Relaxed structures from a DFT study of MoBr2 adsorbed on Mo(110) precovered with 23.2 B per nm²

They can include metastable forms and reference structures, such as a clean host or a free molecule. Learned potentials proposed many of the starting structures, and made any amorphous part.

A slab (B26Br2Mo65), relaxed in rev-vdW-DF2 with the first 32 atoms held:
93
Lattice="10.9074 0 0 -3.6358 10.2836 0 0 0 25" pbc="T T F"
Mo 0 0 6
Mo 2.727 0 6
Mo 5.454 0 6
Mo 8.181 0 6
Mo -0.909 2.571 6
Mo 1.818 2.571 6
Mo 4.545 2.571 6
Mo 7.272 2.571 6
Mo -1.818 5.142 6
Mo 0.909 5.142 6
Mo 3.636 5.142 6
Mo 6.363 5.142 6
Mo -2.727 7.713 6
Mo 0 7.713 6
Mo 2.727 7.713 6
Mo 5.454 7.713 6
Mo 0.909 1.285 8.226
Mo 3.636 1.285 8.226
Mo 6.363 1.285 8.226
Mo 9.089 1.285 8.226
Mo 0 3.856 8.226
Mo 2.727 3.856 8.226
Mo 5.454 3.856 8.226
Mo 8.181 3.856 8.226
Mo -0.909 6.427 8.226
Mo 1.818 6.427 8.226
Mo 4.545 6.427 8.226
Mo 7.272 6.427 8.226
Mo -1.818 8.998 8.226
Mo 0.909 8.998 8.226
Mo 3.636 8.998 8.226
Mo 6.363 8.998 8.226
Mo 4.553 2.594 10.322
Mo 6.344 5.126 10.322
Mo -2.708 7.728 10.322
Mo -0.918 10.261 10.322
Mo 10.891 0.012 10.528
Mo 1.753 2.6 10.464
Mo 7.288 2.56 10.528
Mo -1.769 5.091 10.464
Mo 0.89 5.114 10.541
Mo 3.576 5.184 10.478
Mo 0.059 7.671 10.478
Mo 2.746 7.74 10.541
Mo 5.405 7.764 10.464
Mo 1.882 10.255 10.464
Mo 8.192 0.016 10.606
Mo 9.987 2.555 10.606
Mo 3.636 1.285 12.289
Mo 7.272 6.427 12.29
Mo 5.315 3.955 12.511
Mo -1.68 8.9 12.51
Mo 1.01 1.195 12.818
Mo 6.262 1.377 12.818
Mo 2.772 3.696 12.79
Mo 8.061 3.921 12.818
Mo -1.075 6.417 12.79
Mo 1.818 6.427 12.785
Mo 4.712 6.438 12.79
Mo 6.482 8.933 12.818
Mo 0.863 9.158 12.791
Mo -0.012 3.84 12.912
Mo 3.647 9.015 12.912
Mo 9.089 1.286 12.975
B 2.706 0.113 14.075
B 4.566 2.458 14.076
B 6.476 5.16 14.076
B 8.067 7.695 14.076
B 3.187 5.459 14.232
B 0.449 7.395 14.234
B 6.299 3.259 14.341
B -2.663 9.596 14.341
B 4.373 0.711 14.42
B 2.898 1.86 14.42
B 8.059 5.924 14.421
B 6.484 6.931 14.421
B 10.515 0.277 14.542
B 7.663 2.294 14.542
B 1.423 2.815 14.525
B 1.657 4.644 14.529
B -1.456 4.852 14.526
B 0.189 5.681 14.531
B 3.447 7.173 14.529
B 5.092 8.003 14.525
B 1.979 8.21 14.529
B 2.212 10.04 14.525
B 7.466 0.476 14.586
B -0.195 2.095 14.585
B 9.312 3.086 14.586
B 5.231 9.769 14.586
Mo 1.819 6.427 15.823
Br 3.296 5.383 17.515
Br 0.347 7.465 17.523

A slab (B26Br2Mo65), relaxed in rev-vdW-DF2 with the first 32 atoms held:
93
Lattice="10.9074 0 0 -3.6358 10.2836 0 0 0 25" pbc="T T F"
Mo 0 0 6
Mo 2.727 0 6
Mo 5.454 0 6
Mo 8.181 0 6
Mo -0.909 2.571 6
Mo 1.818 2.571 6
Mo 4.545 2.571 6
Mo 7.272 2.571 6
Mo -1.818 5.142 6
Mo 0.909 5.142 6
Mo 3.636 5.142 6
Mo 6.363 5.142 6
Mo -2.727 7.713 6
Mo 0 7.713 6
Mo 2.727 7.713 6
Mo 5.454 7.713 6
Mo 0.909 1.285 8.226
Mo 3.636 1.285 8.226
Mo 6.363 1.285 8.226
Mo 9.089 1.285 8.226
Mo 0 3.856 8.226
Mo 2.727 3.856 8.226
Mo 5.454 3.856 8.226
Mo 8.181 3.856 8.226
Mo -0.909 6.427 8.226
Mo 1.818 6.427 8.226
Mo 4.545 6.427 8.226
Mo 7.272 6.427 8.226
Mo -1.818 8.998 8.226
Mo 0.909 8.998 8.226
Mo 3.636 8.998 8.226
Mo 6.363 8.998 8.226
Mo 4.553 2.591 10.314
Mo 6.346 5.128 10.314
Mo -2.71 7.731 10.319
Mo -0.921 10.262 10.319
Mo 10.887 0.015 10.531
Mo 1.751 2.605 10.47
Mo 7.291 2.557 10.522
Mo -1.771 5.094 10.465
Mo 3.583 5.179 10.477
Mo 0.057 7.672 10.48
Mo 5.4 7.764 10.47
Mo 1.879 10.255 10.465
Mo 8.184 0.013 10.599
Mo 9.987 2.564 10.599
Mo 0.9 5.125 10.556
Mo 2.74 7.726 10.556
Mo 3.632 1.282 12.278
Mo 7.273 6.432 12.278
Mo 5.335 3.94 12.482
Mo -1.691 8.908 12.495
Mo 1.012 1.204 12.824
Mo 6.256 1.365 12.822
Mo 2.795 3.722 12.814
Mo 8.07 3.93 12.822
Mo -1.047 6.432 12.792
Mo 1.849 6.406 12.814
Mo 4.694 6.407 12.814
Mo 6.474 8.928 12.824
Mo 0.858 9.127 12.792
Mo -0.013 3.84 12.916
Mo 3.647 9.016 12.916
Mo 9.088 1.287 12.952
B 2.704 0.113 14.066
B 4.559 2.466 14.054
B 6.467 5.163 14.054
B 8.066 7.697 14.066
B 6.302 3.257 14.318
B 0.45 7.394 14.303
B -2.667 9.599 14.336
B 4.37 0.717 14.406
B 2.895 1.865 14.4
B 8.052 5.924 14.406
B 6.478 6.933 14.4
B 10.51 0.281 14.54
B 7.668 2.291 14.533
B 1.42 2.838 14.524
B 1.595 4.648 14.51
B -1.464 4.854 14.525
B 3.255 5.411 14.527
B 3.421 7.23 14.51
B 5.069 7.999 14.524
B 2.207 10.046 14.525
B 7.471 0.481 14.585
B -0.202 2.094 14.586
B 9.308 3.08 14.585
B 0.158 5.69 14.565
B 1.96 8.238 14.565
B 5.23 9.776 14.586
Mo 1.769 6.462 15.823
Br 3.992 4.89 16.403
Br 1.194 6.869 18.132

A slab (B26Br2Mo65), relaxed in rev-vdW-DF2 with the first 32 atoms held:
93
Lattice="10.9074 0 0 -3.6358 10.2836 0 0 0 25" pbc="T T F"
Mo 0 0 6
Mo 2.727 0 6
Mo 5.454 0 6
Mo 8.181 0 6
Mo -0.909 2.571 6
Mo 1.818 2.571 6
Mo 4.545 2.571 6
Mo 7.272 2.571 6
Mo -1.818 5.142 6
Mo 0.909 5.142 6
Mo 3.636 5.142 6
Mo 6.363 5.142 6
Mo -2.727 7.713 6
Mo 0 7.713 6
Mo 2.727 7.713 6
Mo 5.454 7.713 6
Mo 0.909 1.285 8.226
Mo 3.636 1.285 8.226
Mo 6.363 1.285 8.226
Mo 9.089 1.285 8.226
Mo 0 3.856 8.226
Mo 2.727 3.856 8.226
Mo 5.454 3.856 8.226
Mo 8.181 3.856 8.226
Mo -0.909 6.427 8.226
Mo 1.818 6.427 8.226
Mo 4.545 6.427 8.226
Mo 7.272 6.427 8.226
Mo -1.818 8.998 8.226
Mo 0.909 8.998 8.226
Mo 3.636 8.998 8.226
Mo 6.363 8.998 8.226
Mo 4.556 2.592 10.319
Mo 6.346 5.123 10.319
Mo -2.71 7.727 10.314
Mo -0.917 10.263 10.314
Mo 10.888 0.014 10.522
Mo 1.757 2.6 10.465
Mo 7.292 2.556 10.531
Mo -1.764 5.09 10.47
Mo 3.578 5.183 10.481
Mo 0.052 7.676 10.478
Mo 5.406 7.761 10.465
Mo 1.884 10.25 10.47
Mo 8.192 0.007 10.599
Mo 9.995 2.558 10.598
Mo 0.896 5.128 10.557
Mo 2.735 7.729 10.557
Mo 3.639 1.289 12.278
Mo 7.27 6.423 12.278
Mo 5.327 3.946 12.496
Mo -1.7 8.914 12.482
Mo 1.015 1.205 12.821
Mo 6.259 1.367 12.823
Mo 2.778 3.727 12.793
Mo 8.069 3.927 12.823
Mo -1.058 6.447 12.814
Mo 1.788 6.448 12.814
Mo 4.684 6.423 12.793
Mo 6.473 8.925 12.821
Mo 0.84 9.132 12.815
Mo -0.011 3.839 12.916
Mo 3.648 9.014 12.916
Mo 9.091 1.284 12.953
B 2.712 0.105 14.053
B 4.568 2.457 14.067
B 6.477 5.158 14.067
B 8.076 7.692 14.054
B 6.303 3.255 14.336
B 3.185 5.46 14.304
B -2.667 9.597 14.318
B 4.377 0.706 14.401
B 2.901 1.853 14.407
B 8.064 5.922 14.401
B 6.491 6.93 14.406
B 10.511 0.28 14.533
B 7.669 2.29 14.54
B 1.428 2.808 14.525
B -1.434 4.855 14.524
B 0.214 5.624 14.511
B 0.379 7.444 14.527
B 5.1 8.001 14.525
B 2.04 8.206 14.511
B 2.216 10.016 14.525
B 7.473 0.476 14.587
B -0.199 2.089 14.585
B 9.313 3.079 14.586
B 1.675 4.617 14.564
B 3.476 7.165 14.565
B 5.235 9.774 14.585
Mo 1.865 6.393 15.823
Br -0.355 7.969 16.404
Br 2.434 5.987 18.134

A slab (B26Br2Mo65), relaxed in rev-vdW-DF2 with the first 32 atoms held:
93
Lattice="10.9074 0 0 -3.6358 10.2836 0 0 0 25" pbc="T T F"
Mo 0 0 6
Mo 2.727 0 6
Mo 5.454 0 6
Mo 8.181 0 6
Mo -0.909 2.571 6
Mo 1.818 2.571 6
Mo 4.545 2.571 6
Mo 7.272 2.571 6
Mo -1.818 5.142 6
Mo 0.909 5.142 6
Mo 3.636 5.142 6
Mo 6.363 5.142 6
Mo -2.727 7.713 6
Mo 0 7.713 6
Mo 2.727 7.713 6
Mo 5.454 7.713 6
Mo 0.909 1.285 8.226
Mo 3.636 1.285 8.226
Mo 6.363 1.285 8.226
Mo 9.089 1.285 8.226
Mo 0 3.856 8.226
Mo 2.727 3.856 8.226
Mo 5.454 3.856 8.226
Mo 8.181 3.856 8.226
Mo -0.909 6.427 8.226
Mo 1.818 6.427 8.226
Mo 4.545 6.427 8.226
Mo 7.272 6.427 8.226
Mo -1.818 8.998 8.226
Mo 0.909 8.998 8.226
Mo 3.636 8.998 8.226
Mo 6.363 8.998 8.226
Mo 4.556 2.591 10.324
Mo 6.344 5.127 10.32
Mo -2.713 7.728 10.326
Mo -0.917 10.265 10.321
Mo 10.896 0.014 10.526
Mo 1.761 2.599 10.473
Mo 7.29 2.561 10.528
Mo -1.776 5.095 10.472
Mo 0.886 5.113 10.539
Mo 3.582 5.176 10.479
Mo 0.046 7.674 10.475
Mo 2.742 7.736 10.53
Mo 5.399 7.769 10.469
Mo 1.89 10.254 10.465
Mo 8.195 0.018 10.595
Mo 9.991 2.56 10.599
Mo 3.651 1.276 12.297
Mo 7.246 6.43 12.297
Mo 5.321 3.941 12.507
Mo -1.689 8.897 12.509
Mo 1.801 6.405 12.681
Mo 1.008 1.188 12.797
Mo 6.263 1.392 12.838
Mo 2.787 3.719 12.835
Mo 8.052 3.912 12.805
Mo -1.072 6.428 12.829
Mo 4.663 6.41 12.8
Mo 6.505 8.941 12.82
Mo 0.853 9.117 12.772
Mo -0.003 3.852 12.918
Mo 3.642 9.008 12.934
Mo 9.101 1.302 12.969
B 2.701 0.116 14.079
B 4.558 2.455 14.075
B 6.474 5.153 14.085
B 8.065 7.681 14.069
B 0.483 7.37 14.225
B 3.142 5.503 14.258
B -2.646 9.614 14.345
B 4.369 0.714 14.419
B 2.888 1.867 14.407
B 6.307 3.273 14.351
B 8.062 5.912 14.405
B 6.484 6.926 14.42
B 10.54 0.298 14.516
B 7.673 2.314 14.54
B 1.422 2.837 14.516
B 1.629 4.705 14.523
B -1.441 4.852 14.515
B 0.247 5.676 14.515
B 1.979 8.194 14.511
B 5.264 9.787 14.535
B 7.475 0.499 14.58
B -0.188 2.103 14.573
B 9.312 3.09 14.582
B 3.431 7.189 14.569
B 5.082 7.98 14.628
B 2.177 10.001 14.625
Mo 3.619 8.982 15.934
Br 2.292 7.876 17.702
Br 4.959 10.143 17.677
